Relaxed structures from a DFT study of the gas-phase protolysis Cu(acac)2 + HCl → Cu(acac)Cl + Hacac; Hacac: acetylacetone (enol), acac: acetylacetonate

They can include metastable forms and fragments. Learned potentials proposed many of the starting structures.

The products' complex (10 C, 1 Cl, 1 Cu, 15 H and 4 O atoms, doublet), relaxed in ωB97X-D3(BJ):
31
pbc="F F F"
Cu -0.192 -1.029 -0.858
C -1.261 -0.945 2.097
H -1.772 -0.196 1.472
H -1.45 -1.937 1.654
H -1.647 -0.909 3.123
C 0.215 -0.7 2.03
O 0.77 -0.62 0.9
C 0.994 -0.574 3.225
H 0.499 -0.632 4.194
C 2.361 -0.409 3.178
C 3.224 -0.298 4.393
H 3.782 0.65 4.36
H 2.631 -0.345 5.315
H 3.962 -1.115 4.388
O 3.031 -0.339 2.043
C -1.715 2.859 -1.456
H -2.519 2.796 -0.706
H -2.08 3.403 -2.337
H -0.884 3.417 -0.998
C -1.244 1.465 -1.792
O -0.808 0.791 -0.798
C -1.301 1.011 -3.115
H -1.689 1.688 -3.875
C -0.871 -0.27 -3.525
C -0.955 -0.651 -4.983
H -1.355 0.157 -5.609
H -1.593 -1.544 -5.078
H 0.049 -0.931 -5.336
O -0.405 -1.168 -2.762
Cl -0.145 -3.186 -0.453
H 2.368 -0.44 1.307

The reactants' complex (10 C, 1 Cl, 1 Cu, 15 H and 4 O atoms, doublet), relaxed in ωB97X-D3(BJ):
31
pbc="F F F"
Cu -0.192 -0.177 -0.126
C 1.484 -1.052 3.634
H 2.537 -1.025 3.316
H 1.267 -0.077 4.095
H 1.338 -1.854 4.37
C 0.612 -1.22 2.415
O 0.739 -0.308 1.536
C -0.256 -2.319 2.31
H -0.28 -3.038 3.128
C -1.095 -2.541 1.203
C -1.992 -3.755 1.179
H -1.893 -4.37 2.083
H -1.748 -4.36 0.293
H -3.036 -3.425 1.069
O -1.178 -1.794 0.177
C -1.782 0.817 -3.905
H -2.843 0.779 -3.614
H -1.547 -0.137 -4.402
H -1.621 1.647 -4.605
C -0.939 0.937 -2.658
O -1.092 0.001 -1.814
C -0.068 2.035 -2.511
H -0.033 2.772 -3.314
C 0.754 2.237 -1.396
C 1.652 3.446 -1.33
H 1.403 4.032 -0.432
H 1.562 4.079 -2.222
H 2.695 3.115 -1.214
O 0.813 1.455 -0.385
Cl 2.794 2.321 1.973
H 1.945 1.779 1.149
